Relaxed structures from a DFT study of vanadium on Mo's site in free-standing monolayer MoS2 (2H) under 2% biaxial tension

They can include metastable forms and reference structures, such as a clean host or a free molecule. Learned potentials proposed many of the starting structures, and made any amorphous part.

A slab (Mo35S72V, charge +2, net moment 1 μB), relaxed in r2SCAN+rVV10:
108
Lattice="19.4144 0 0 -9.7072 16.8134 0 0 0 19" pbc="T T F"
S -0.001 1.848 8.006
S 3.23 1.864 7.968
S 6.469 1.866 7.968
S 9.708 1.868 7.969
S 12.946 1.866 7.968
S 16.185 1.864 7.968
S -1.616 4.68 7.966
S 1.616 4.679 7.967
S 4.85 4.669 7.968
S 8.088 4.669 7.969
S 11.326 4.669 7.969
S 14.564 4.668 7.968
S -3.236 7.474 7.967
S 0 7.478 7.967
S 3.236 7.474 7.967
S 6.471 7.472 7.969
S 9.707 7.474 7.969
S 12.943 7.472 7.969
S -4.852 10.273 7.967
S -1.617 10.274 7.968
S 1.618 10.274 7.968
S 4.852 10.274 7.967
S 8.089 10.278 7.968
S 11.325 10.278 7.968
S -6.462 13.073 7.967
S -3.231 13.074 7.967
S 0.001 13.076 7.968
S 3.231 13.074 7.967
S 6.463 13.074 7.967
S 9.708 13.084 7.968
S -8.106 15.888 8.005
S -4.846 15.873 7.967
S -1.616 15.878 7.967
S 1.617 15.878 7.967
S 4.846 15.873 7.966
S 8.106 15.889 8.006
V 0.002 -0.001 9.5
Mo 9.707 0.001 9.5
Mo -1.618 2.816 9.5
Mo 1.618 2.814 9.5
Mo 4.849 2.8 9.5
Mo 8.088 2.801 9.5
Mo 11.327 2.801 9.5
Mo 14.565 2.8 9.5
Mo -3.235 5.607 9.5
Mo 0 5.612 9.5
Mo 3.235 5.607 9.5
Mo 6.47 5.603 9.5
Mo 9.707 5.604 9.5
Mo 12.945 5.603 9.5
Mo -4.855 8.406 9.5
Mo -1.618 8.407 9.5
Mo 1.619 8.408 9.5
Mo 4.854 8.406 9.5
Mo 8.09 8.408 9.5
Mo 11.325 8.408 9.5
Mo -6.468 11.207 9.5
Mo -3.234 11.207 9.5
Mo 0 11.209 9.5
Mo 3.235 11.207 9.5
Mo 6.469 11.207 9.5
Mo 9.707 11.213 9.5
Mo -8.079 14.003 9.5
Mo -4.847 14.007 9.5
Mo -1.616 14.01 9.5
Mo 1.617 14.011 9.5
Mo 4.847 14.007 9.5
Mo 8.079 14.004 9.5
Mo -6.46 16.808 9.5
Mo -3.233 16.811 9.5
Mo 3.233 16.811 9.5
Mo 6.459 16.807 9.5
S -0.001 1.848 10.994
S 3.23 1.864 11.032
S 6.468 1.866 11.032
S 9.708 1.868 11.031
S 12.946 1.866 11.032
S 16.185 1.864 11.032
S -1.616 4.68 11.034
S 1.616 4.679 11.033
S 4.85 4.669 11.032
S 8.088 4.669 11.031
S 11.326 4.669 11.031
S 14.564 4.668 11.032
S -3.236 7.474 11.033
S 0 7.478 11.033
S 3.236 7.474 11.033
S 6.471 7.472 11.031
S 9.707 7.474 11.031
S 12.943 7.472 11.031
S -4.852 10.273 11.033
S -1.617 10.274 11.032
S 1.618 10.275 11.032
S 4.852 10.274 11.033
S 8.089 10.278 11.032
S 11.325 10.278 11.032
S -6.462 13.073 11.033
S -3.231 13.074 11.033
S 0.001 13.076 11.032
S 3.231 13.074 11.033
S 6.463 13.074 11.033
S 9.708 13.084 11.032
S -8.106 15.889 10.994
S -4.846 15.873 11.033
S -1.616 15.878 11.033
S 1.617 15.878 11.033
S 4.846 15.873 11.034
S 8.106 15.889 10.994

A slab (Mo35S72V, charge +1), relaxed in r2SCAN+rVV10:
108
Lattice="19.4144 0 0 -9.7072 16.8134 0 0 0 19" pbc="T T F"
S 0.001 1.835 8.01
S 3.234 1.868 7.973
S 6.473 1.868 7.969
S 9.708 1.868 7.965
S 12.944 1.867 7.968
S 16.182 1.867 7.973
S -1.615 4.677 7.973
S 1.617 4.677 7.973
S 4.853 4.672 7.97
S 8.09 4.671 7.966
S 11.326 4.671 7.966
S 14.563 4.672 7.969
S -3.234 7.476 7.966
S 0.001 7.48 7.967
S 3.235 7.476 7.968
S 6.471 7.473 7.967
S 9.707 7.473 7.966
S 12.944 7.473 7.966
S -4.85 10.273 7.965
S -1.615 10.275 7.964
S 1.617 10.275 7.965
S 4.851 10.273 7.967
S 8.088 10.275 7.97
S 11.326 10.275 7.969
S -6.465 13.075 7.971
S -3.229 13.073 7.964
S 0.001 13.075 7.963
S 3.231 13.073 7.965
S 6.466 13.075 7.972
S 9.707 13.079 7.973
S -8.119 15.896 8.01
S -4.849 15.875 7.97
S -1.614 15.877 7.964
S 1.616 15.877 7.965
S 4.85 15.875 7.971
S 8.12 15.897 8.01
V 0 0 9.506
Mo -1.618 2.81 9.504
Mo 1.62 2.81 9.505
Mo 4.852 2.801 9.503
Mo 8.091 2.802 9.5
Mo 11.325 2.802 9.5
Mo 14.564 2.801 9.502
Mo -3.236 5.61 9.502
Mo 0 5.614 9.504
Mo 3.236 5.61 9.503
Mo 6.472 5.605 9.501
Mo 9.708 5.604 9.5
Mo 12.944 5.605 9.5
Mo -4.851 8.408 9.5
Mo -1.617 8.411 9.501
Mo 1.617 8.411 9.501
Mo 4.852 8.408 9.501
Mo 8.089 8.406 9.501
Mo 11.326 8.406 9.5
Mo -6.467 11.206 9.5
Mo -3.231 11.207 9.499
Mo 0.001 11.209 9.499
Mo 3.232 11.208 9.5
Mo 6.467 11.206 9.502
Mo 9.707 11.212 9.502
Mo -8.083 14.006 9.503
Mo -4.845 14.006 9.5
Mo -1.614 14.008 9.498
Mo 1.615 14.008 9.499
Mo 4.847 14.007 9.501
Mo 8.084 14.007 9.504
Mo -6.464 16.81 9.503
Mo -3.23 16.811 9.5
Mo 0 16.811 9.499
Mo 3.232 16.811 9.5
Mo 6.465 16.81 9.503
S 0.001 1.835 11
S 3.237 1.868 11.034
S 6.475 1.867 11.033
S 9.708 1.867 11.034
S 12.942 1.867 11.033
S 16.18 1.867 11.033
S -1.616 4.679 11.034
S 1.617 4.678 11.035
S 4.854 4.672 11.035
S 8.091 4.67 11.035
S 11.326 4.67 11.034
S 14.561 4.672 11.034
S -3.235 7.477 11.035
S 0 7.482 11.037
S 3.235 7.477 11.036
S 6.472 7.473 11.036
S 9.708 7.472 11.035
S 12.944 7.473 11.035
S -4.849 10.273 11.034
S -1.616 10.276 11.035
S 1.616 10.276 11.036
S 4.85 10.274 11.036
S 8.088 10.274 11.034
S 11.328 10.274 11.033
S -6.463 13.074 11.032
S -3.228 13.073 11.034
S 0.001 13.075 11.034
S 3.229 13.073 11.035
S 6.464 13.074 11.033
S 9.708 13.078 11.034
S -8.116 15.895 10.998
S -4.847 15.873 11.031
S -1.614 15.876 11.033
S 1.615 15.876 11.033
S 4.847 15.874 11.032
S 8.119 15.896 10.999

A slab (Mo35S72V, charge +1, net moment 2 μB), relaxed in r2SCAN+rVV10:
108
Lattice="19.4144 0 0 -9.7072 16.8134 0 0 0 19" pbc="T T F"
S -0.001 1.849 8.003
S 3.229 1.863 7.965
S 6.467 1.865 7.967
S 9.707 1.867 7.968
S 12.946 1.865 7.966
S 16.186 1.863 7.966
S -1.617 4.68 7.963
S 1.615 4.677 7.964
S 4.849 4.668 7.966
S 8.087 4.668 7.968
S 11.326 4.668 7.968
S 14.564 4.667 7.966
S -3.236 7.473 7.966
S 0 7.477 7.965
S 3.235 7.473 7.966
S 6.471 7.472 7.968
S 9.707 7.473 7.968
S 12.943 7.471 7.967
S -4.853 10.273 7.966
S -1.618 10.274 7.966
S 1.617 10.274 7.967
S 4.852 10.274 7.966
S 8.088 10.278 7.966
S 11.324 10.278 7.966
S -6.464 13.074 7.964
S -3.232 13.074 7.965
S 0 13.076 7.967
S 3.231 13.074 7.965
S 6.463 13.074 7.965
S 9.707 13.084 7.965
S -8.106 15.888 8.001
S -4.848 15.873 7.965
S -1.617 15.878 7.966
S 1.617 15.878 7.966
S 4.845 15.872 7.964
S 8.105 15.889 8.003
Mo 9.707 0 9.5
Mo -1.618 2.817 9.5
Mo 1.618 2.812 9.5
Mo 4.849 2.799 9.5
Mo 8.087 2.8 9.5
Mo 11.327 2.801 9.5
Mo 14.565 2.799 9.5
Mo -3.235 5.606 9.5
Mo -0.001 5.611 9.5
Mo 3.234 5.606 9.5
Mo 6.47 5.603 9.5
Mo 9.706 5.604 9.5
Mo 12.945 5.602 9.5
Mo -1.619 8.406 9.5
Mo 1.618 8.407 9.5
Mo 4.853 8.406 9.5
Mo 8.089 8.408 9.5
Mo 11.325 8.408 9.5
Mo 14.559 8.405 9.5
Mo -6.469 11.207 9.5
Mo -3.235 11.207 9.5
Mo -0.001 11.208 9.5
Mo 3.235 11.207 9.5
Mo 6.469 11.208 9.5
Mo 9.706 11.213 9.5
Mo -8.08 14.003 9.5
Mo -4.848 14.007 9.5
Mo -1.617 14.01 9.5
Mo 1.617 14.01 9.5
Mo 4.847 14.007 9.5
Mo 8.079 14.005 9.5
V -9.703 16.81 9.5
Mo -6.461 16.808 9.5
Mo -3.234 16.811 9.5
Mo 3.234 16.811 9.5
Mo 6.458 16.805 9.5
S -0.001 1.849 10.997
S 3.229 1.863 11.035
S 6.467 1.865 11.034
S 9.707 1.868 11.033
S 12.947 1.865 11.034
S 16.186 1.863 11.034
S -1.617 4.68 11.036
S 1.615 4.677 11.035
S 4.849 4.668 11.034
S 8.087 4.669 11.032
S 11.326 4.669 11.032
S 14.564 4.667 11.034
S -3.236 7.473 11.034
S 0 7.477 11.035
S 3.235 7.473 11.034
S 6.471 7.472 11.032
S 9.707 7.474 11.032
S 12.943 7.471 11.032
S -4.853 10.273 11.034
S -1.618 10.274 11.034
S 1.617 10.274 11.034
S 4.852 10.274 11.034
S 8.089 10.278 11.034
S 11.324 10.278 11.033
S -6.464 13.074 11.035
S -3.232 13.074 11.035
S 0 13.076 11.034
S 3.232 13.074 11.035
S 6.463 13.074 11.036
S 9.708 13.084 11.035
S -8.106 15.888 10.999
S -4.848 15.873 11.036
S -1.617 15.878 11.034
S 1.617 15.878 11.035
S 4.845 15.872 11.037
S 8.105 15.889 10.997

A slab (Mo35S72V, net moment 1 μB), relaxed in r2SCAN+rVV10:
108
Lattice="19.4144 0 0 -9.7072 16.8134 0 0 0 19" pbc="T T F"
S 0.001 1.841 8.002
S 3.234 1.867 7.968
S 6.472 1.867 7.966
S 9.707 1.868 7.964
S 12.944 1.867 7.965
S 16.183 1.866 7.967
S -1.616 4.678 7.967
S 1.617 4.677 7.968
S 4.853 4.67 7.967
S 8.089 4.67 7.965
S 11.325 4.67 7.964
S 14.562 4.671 7.965
S -3.235 7.476 7.964
S 0 7.479 7.964
S 3.235 7.475 7.965
S 6.471 7.472 7.965
S 9.707 7.473 7.965
S 12.943 7.473 7.964
S -4.851 10.273 7.964
S -1.616 10.275 7.963
S 1.617 10.275 7.963
S 4.851 10.273 7.964
S 8.089 10.275 7.966
S 11.326 10.275 7.966
S -6.464 13.074 7.967
S -3.23 13.074 7.963
S 0 13.075 7.963
S 3.231 13.073 7.962
S 6.465 13.074 7.966
S 9.708 13.08 7.967
S -8.113 15.893 8.003
S -4.848 15.875 7.967
S -1.616 15.877 7.964
S 1.615 15.877 7.963
S 4.848 15.874 7.965
S 8.114 15.893 8.001
V 0 0 9.502
Mo -1.617 2.812 9.501
Mo 1.619 2.811 9.502
Mo 4.851 2.8 9.502
Mo 8.09 2.801 9.501
Mo 11.325 2.801 9.499
Mo 14.564 2.8 9.499
Mo -3.236 5.609 9.5
Mo 0 5.613 9.501
Mo 3.236 5.609 9.502
Mo 6.471 5.604 9.501
Mo 9.707 5.604 9.5
Mo 12.944 5.605 9.5
Mo -4.852 8.407 9.5
Mo -1.617 8.41 9.5
Mo 1.617 8.41 9.501
Mo 4.852 8.407 9.501
Mo 8.089 8.407 9.501
Mo 11.325 8.406 9.5
Mo -6.468 11.206 9.5
Mo -3.232 11.207 9.5
Mo 0 11.209 9.5
Mo 3.233 11.208 9.5
Mo 6.468 11.206 9.5
Mo 9.707 11.212 9.5
Mo -8.082 14.005 9.501
Mo -4.846 14.007 9.5
Mo -1.615 14.009 9.5
Mo 1.616 14.009 9.499
Mo 4.847 14.007 9.499
Mo 8.082 14.006 9.5
Mo -6.463 16.81 9.502
Mo -3.231 16.811 9.501
Mo 0 16.812 9.499
Mo 3.232 16.811 9.499
Mo 6.463 16.808 9.499
S 0 1.841 11
S 3.234 1.866 11.035
S 6.472 1.866 11.036
S 9.708 1.867 11.036
S 12.944 1.867 11.034
S 16.182 1.866 11.033
S -1.617 4.678 11.034
S 1.617 4.678 11.035
S 4.853 4.671 11.036
S 8.09 4.67 11.036
S 11.326 4.67 11.035
S 14.562 4.67 11.034
S -3.235 7.476 11.036
S 0 7.479 11.038
S 3.235 7.476 11.037
S 6.471 7.473 11.036
S 9.707 7.473 11.036
S 12.943 7.472 11.036
S -4.85 10.273 11.036
S -1.616 10.275 11.037
S 1.617 10.276 11.037
S 4.851 10.274 11.036
S 8.088 10.275 11.035
S 11.326 10.275 11.035
S -6.464 13.074 11.034
S -3.229 13.073 11.037
S 0.001 13.075 11.036
S 3.231 13.074 11.036
S 6.465 13.074 11.033
S 9.707 13.08 11.034
S -8.113 15.893 11
S -4.847 15.874 11.035
S -1.615 15.877 11.036
S 1.616 15.877 11.035
S 4.847 15.874 11.033
S 8.113 15.893 11

A slab (Mo35S72V, charge +1), relaxed in HSE06:
108
Lattice="19.28 0 0 -9.64 16.697 0 0 0 19" pbc="T T F"
S 0.003 1.827 8.025
S 3.215 1.856 7.985
S 6.428 1.856 7.979
S 9.638 1.857 7.971
S 12.85 1.856 7.971
S 16.069 1.856 7.977
S 1.608 4.65 7.985
S 4.821 4.64 7.982
S 8.033 4.639 7.976
S 11.245 4.64 7.972
S 14.459 4.642 7.974
S -1.605 4.652 7.98
S -3.214 7.427 7.973
S 0.001 7.43 7.974
S 3.214 7.425 7.977
S 6.427 7.42 7.977
S 9.639 7.42 7.975
S 12.852 7.422 7.973
S -4.817 10.201 7.973
S -1.605 10.204 7.971
S 1.605 10.203 7.971
S 4.816 10.199 7.973
S 8.032 10.2 7.978
S 11.248 10.201 7.978
S -6.416 12.981 7.982
S -3.206 12.981 7.972
S -0.001 12.984 7.968
S 3.205 12.98 7.969
S 6.417 12.979 7.978
S 9.641 12.986 7.981
S -8.057 15.784 8.026
S -4.81 15.764 7.983
S -1.604 15.768 7.972
S 1.601 15.767 7.968
S 4.809 15.763 7.974
S 8.061 15.784 8.021
V 0.003 -0.001 9.505
Mo 6.435 -0.002 9.503
Mo 9.64 -0.001 9.497
Mo 12.845 -0.001 9.495
Mo -1.608 2.797 9.503
Mo 1.61 2.795 9.508
Mo 4.818 2.781 9.508
Mo 8.035 2.784 9.503
Mo 11.245 2.783 9.498
Mo 14.463 2.781 9.498
Mo -3.217 5.574 9.501
Mo 0 5.578 9.504
Mo 3.216 5.573 9.507
Mo 6.428 5.567 9.506
Mo 9.64 5.566 9.502
Mo 12.852 5.567 9.5
Mo -4.819 8.349 9.501
Mo 4.819 8.349 9.504
Mo 8.033 8.347 9.504
Mo 11.247 8.347 9.502
Mo -1.607 8.354 9.501
Mo 1.606 8.353 9.502
Mo -6.422 11.125 9.503
Mo -3.209 11.129 9.5
Mo 0 11.131 9.498
Mo 3.209 11.129 9.499
Mo 6.421 11.125 9.502
Mo 9.64 11.134 9.504
Mo -8.024 13.905 9.506
Mo -4.809 13.908 9.503
Mo -1.602 13.911 9.498
Mo 1.602 13.911 9.496
Mo 4.809 13.908 9.497
Mo 8.023 13.906 9.502
Mo -6.414 16.693 9.508
Mo 6.413 16.691 9.499
S -0.001 1.826 10.986
S 3.215 1.856 11.031
S 6.433 1.854 11.03
S 9.642 1.855 11.027
S 12.85 1.854 11.022
S 16.065 1.855 11.022
S 4.822 4.641 11.032
S 8.036 4.638 11.031
S 11.247 4.637 11.027
S 14.458 4.64 11.025
S -1.609 4.652 11.025
S 1.606 4.652 11.029
S -3.214 7.427 11.029
S -0.001 7.433 11.031
S 3.213 7.428 11.032
S 6.427 7.421 11.032
S 9.64 7.419 11.03
S 12.853 7.42 11.029
S -4.815 10.2 11.029
S -1.604 10.205 11.028
S 1.605 10.206 11.029
S 4.814 10.202 11.029
S 8.031 10.201 11.028
S 11.248 10.2 11.028
S -6.414 12.979 11.026
S -3.202 12.98 11.029
S 0.001 12.985 11.026
S 3.203 12.982 11.025
S 6.414 12.981 11.022
S 9.639 12.986 11.027
S -8.058 15.783 10.987
S -4.807 15.762 11.027
S -1.599 15.766 11.027
S 1.602 15.767 11.023
S 4.807 15.763 11.019
S 8.057 15.784 10.982

A slab (Mo35S72V, net moment 1 μB), relaxed in HSE06:
108
Lattice="19.28 0 0 -9.64 16.697 0 0 0 19" pbc="T T F"
S 0 1.841 8.01
S 3.209 1.853 7.972
S 6.427 1.855 7.972
S 9.64 1.855 7.972
S 12.854 1.855 7.973
S 16.072 1.852 7.974
S 4.82 4.638 7.972
S 8.034 4.638 7.972
S 11.247 4.638 7.972
S 14.46 4.638 7.973
S -1.607 4.651 7.973
S 1.607 4.65 7.973
S -3.214 7.424 7.971
S 0 7.429 7.97
S 3.214 7.424 7.971
S 6.427 7.421 7.971
S 9.64 7.421 7.972
S 12.853 7.42 7.972
S -4.817 10.201 7.971
S -1.605 10.204 7.971
S 1.606 10.204 7.971
S 4.817 10.201 7.971
S 8.033 10.204 7.972
S 11.247 10.204 7.972
S -6.416 12.98 7.973
S -3.206 12.982 7.97
S 0 12.985 7.971
S 3.206 12.982 7.971
S 6.416 12.98 7.973
S 9.64 12.991 7.973
S -8.046 15.777 8.01
S -4.809 15.764 7.973
S -1.603 15.768 7.971
S 1.603 15.768 7.972
S 4.809 15.763 7.974
S 8.046 15.777 8.011
V 0.001 -0.001 9.499
Mo 6.433 -0.001 9.499
Mo 9.64 -0.001 9.5
Mo 12.847 -0.001 9.5
Mo -1.606 2.798 9.5
Mo 1.607 2.797 9.499
Mo 4.817 2.781 9.499
Mo 8.033 2.783 9.5
Mo 11.247 2.783 9.5
Mo 14.464 2.781 9.5
Mo -3.215 5.571 9.5
Mo 0 5.577 9.5
Mo 3.215 5.571 9.499
Mo 6.427 5.565 9.499
Mo 9.64 5.566 9.5
Mo 12.853 5.565 9.5
Mo -4.82 8.349 9.5
Mo 4.82 8.349 9.499
Mo 8.034 8.348 9.499
Mo 11.247 8.348 9.5
Mo -1.606 8.352 9.5
Mo 1.607 8.352 9.5
Mo -6.423 11.127 9.5
Mo -3.21 11.13 9.5
Mo 0 11.131 9.5
Mo 3.21 11.13 9.5
Mo 6.423 11.126 9.5
Mo 9.64 11.135 9.499
Mo -8.021 13.906 9.499
Mo -4.81 13.909 9.499
Mo -1.604 13.912 9.5
Mo 1.604 13.912 9.5
Mo 4.81 13.908 9.5
Mo 8.021 13.907 9.5
Mo -6.414 16.691 9.499
Mo 6.414 16.689 9.5
S 0 1.84 10.988
S 3.209 1.853 11.026
S 6.426 1.855 11.026
S 9.64 1.856 11.028
S 12.854 1.855 11.028
S 16.072 1.852 11.026
S 1.607 4.65 11.026
S 4.82 4.638 11.026
S 8.033 4.638 11.027
S 11.247 4.638 11.028
S 14.461 4.638 11.027
S -1.606 4.651 11.026
S -3.214 7.425 11.029
S 0 7.429 11.029
S 3.214 7.424 11.028
S 6.427 7.42 11.027
S 9.64 7.421 11.028
S 12.853 7.421 11.028
S -4.817 10.202 11.029
S -1.606 10.204 11.029
S 1.606 10.204 11.029
S 4.817 10.201 11.028
S 8.033 10.204 11.027
S 11.247 10.204 11.027
S -6.416 12.98 11.026
S -3.207 12.983 11.029
S 0 12.985 11.029
S 3.207 12.982 11.03
S 6.417 12.98 11.026
S 9.64 12.991 11.026
S -8.046 15.777 10.988
S -4.81 15.764 11.026
S -1.604 15.768 11.029
S 1.603 15.768 11.029
S 4.809 15.763 11.027
S 8.046 15.777 10.988

A slab (Mo35S72V, charge -1), relaxed in r2SCAN+rVV10:
108
Lattice="19.4144 0 0 -9.7072 16.8134 0 0 0 19" pbc="T T F"
S 0.001 1.824 7.992
S 3.232 1.865 7.964
S 6.469 1.864 7.966
S 9.708 1.866 7.965
S 12.946 1.864 7.965
S 16.183 1.865 7.963
S -1.614 4.666 7.963
S 1.614 4.666 7.964
S 4.85 4.669 7.966
S 8.088 4.669 7.966
S 11.327 4.669 7.965
S 14.565 4.669 7.965
S -3.233 7.472 7.964
S 0 7.472 7.965
S 3.233 7.472 7.965
S 6.47 7.473 7.966
S 9.707 7.474 7.965
S 12.945 7.473 7.965
S -4.852 10.276 7.964
S -1.617 10.275 7.964
S 1.617 10.274 7.964
S 4.853 10.276 7.964
S 8.088 10.278 7.966
S 11.327 10.278 7.966
S -6.473 13.082 7.964
S -3.236 13.077 7.965
S 0 13.076 7.964
S 3.236 13.077 7.964
S 6.474 13.082 7.963
S 9.708 13.081 7.963
S -8.127 15.9 7.992
S -4.859 15.877 7.963
S -1.619 15.877 7.964
S 1.619 15.877 7.964
S 4.86 15.877 7.962
S 8.127 15.9 7.992
V 0 0 9.5
Mo 3.236 0.002 9.501
Mo 16.179 0.001 9.5
Mo 1.621 2.8 9.501
Mo 4.851 2.8 9.501
Mo 8.089 2.799 9.5
Mo 11.327 2.799 9.499
Mo 14.564 2.8 9.499
Mo 17.795 2.801 9.5
Mo -3.231 5.605 9.5
Mo 0 5.604 9.501
Mo 3.231 5.604 9.501
Mo 6.469 5.604 9.5
Mo 9.707 5.604 9.5
Mo 12.946 5.604 9.5
Mo -4.851 8.408 9.5
Mo -1.617 8.408 9.5
Mo 1.617 8.407 9.5
Mo 4.851 8.408 9.5
Mo 8.088 8.408 9.5
Mo 11.326 8.408 9.5
Mo -6.469 11.212 9.5
Mo -3.234 11.208 9.5
Mo 0 11.208 9.5
Mo 3.235 11.209 9.5
Mo 6.468 11.213 9.5
Mo 9.707 11.212 9.5
Mo -4.854 14.011 9.501
Mo -1.617 14.009 9.5
Mo 1.617 14.009 9.499
Mo 4.854 14.011 9.499
Mo 8.092 14.009 9.5
Mo 11.323 14.009 9.5
Mo -3.238 16.808 9.5
Mo 0 16.81 9.5
Mo 3.238 16.808 9.499
S 0 1.824 11.008
S 3.232 1.865 11.037
S 6.469 1.865 11.035
S 9.708 1.865 11.035
S 12.946 1.864 11.034
S 16.183 1.865 11.036
S -1.614 4.666 11.037
S 1.613 4.666 11.038
S 4.85 4.669 11.035
S 8.088 4.669 11.035
S 11.327 4.669 11.034
S 14.565 4.669 11.034
S -3.233 7.472 11.036
S 0 7.472 11.036
S 3.233 7.472 11.036
S 6.47 7.473 11.035
S 9.707 7.474 11.035
S 12.945 7.473 11.035
S -4.852 10.276 11.036
S -1.617 10.275 11.036
S 1.617 10.275 11.036
S 4.853 10.276 11.036
S 8.088 10.278 11.035
S 11.327 10.278 11.035
S -6.473 13.082 11.038
S -3.235 13.076 11.036
S 0.001 13.076 11.036
S 3.236 13.077 11.035
S 6.473 13.082 11.037
S 9.708 13.081 11.037
S -8.127 15.901 11.009
S -4.86 15.878 11.038
S -1.618 15.877 11.036
S 1.619 15.877 11.035
S 4.859 15.877 11.037
S 8.127 15.9 11.008

A slab (Mo35S72V, charge -1), relaxed in HSE06:
108
Lattice="19.28 0 0 -9.64 16.697 0 0 0 19" pbc="T T F"
S 0.001 1.808 8.002
S 3.211 1.853 7.973
S 6.424 1.852 7.975
S 9.64 1.853 7.973
S 12.856 1.852 7.972
S 16.071 1.853 7.97
S -1.602 4.633 7.971
S 1.603 4.632 7.973
S 4.816 4.637 7.975
S 8.032 4.637 7.974
S 11.248 4.638 7.973
S 14.464 4.638 7.973
S -3.211 7.421 7.973
S 0 7.42 7.974
S 3.211 7.42 7.974
S 6.425 7.421 7.974
S 9.64 7.423 7.974
S 12.855 7.422 7.973
S -4.819 10.206 7.973
S -1.606 10.204 7.973
S 1.606 10.203 7.972
S 4.819 10.205 7.973
S 8.032 10.207 7.974
S 11.248 10.207 7.975
S -6.429 12.992 7.973
S -3.215 12.987 7.974
S 0 12.985 7.972
S 3.214 12.986 7.972
S 6.43 12.992 7.971
S 9.641 12.99 7.972
S -8.074 15.793 8.002
S -4.827 15.769 7.973
S -1.609 15.768 7.973
S 1.608 15.767 7.971
S 4.827 15.768 7.969
S 8.075 15.793 8.001
V 0 0 9.501
Mo 3.213 0.005 9.502
Mo 16.068 0.004 9.498
Mo 1.611 2.779 9.502
Mo 4.819 2.782 9.502
Mo 8.033 2.781 9.501
Mo 11.248 2.781 9.499
Mo 14.462 2.782 9.498
Mo 17.67 2.78 9.5
Mo -3.209 5.566 9.5
Mo 0 5.564 9.501
Mo 3.209 5.565 9.502
Mo 6.424 5.566 9.501
Mo 9.64 5.566 9.5
Mo 12.856 5.566 9.5
Mo -4.818 8.35 9.5
Mo -1.606 8.349 9.5
Mo 1.606 8.349 9.501
Mo 4.818 8.349 9.501
Mo 8.032 8.35 9.501
Mo 11.248 8.35 9.501
Mo -6.425 11.135 9.501
Mo -3.212 11.131 9.5
Mo 0 11.131 9.5
Mo 3.212 11.131 9.5
Mo 6.424 11.135 9.5
Mo 9.64 11.134 9.501
Mo -4.821 13.915 9.501
Mo -1.606 13.913 9.5
Mo 1.606 13.913 9.499
Mo 4.822 13.915 9.498
Mo 8.038 13.912 9.5
Mo 11.242 13.912 9.501
Mo -3.215 16.693 9.501
Mo 0 16.694 9.499
Mo 3.216 16.693 9.498
S 0 1.807 11
S 3.211 1.853 11.031
S 6.425 1.852 11.028
S 9.641 1.853 11.026
S 12.856 1.852 11.025
S 16.07 1.853 11.027
S -1.603 4.632 11.029
S 1.602 4.632 11.03
S 4.816 4.637 11.028
S 8.032 4.637 11.027
S 11.249 4.637 11.026
S 14.464 4.637 11.026
S -3.211 7.42 11.028
S 0 7.42 11.028
S 3.211 7.42 11.029
S 6.425 7.422 11.028
S 9.64 7.422 11.027
S 12.855 7.422 11.027
S -4.819 10.205 11.028
S -1.606 10.204 11.028
S 1.606 10.204 11.028
S 4.819 10.206 11.028
S 8.031 10.207 11.027
S 11.248 10.207 11.027
S -6.429 12.992 11.03
S -3.213 12.987 11.027
S 0.001 12.986 11.027
S 3.214 12.987 11.026
S 6.429 12.993 11.028
S 9.64 12.99 11.03
S -8.075 15.793 11.001
S -4.826 15.769 11.03
S -1.607 15.767 11.027
S 1.609 15.767 11.026
S 4.827 15.769 11.027
S 8.074 15.793 10.998
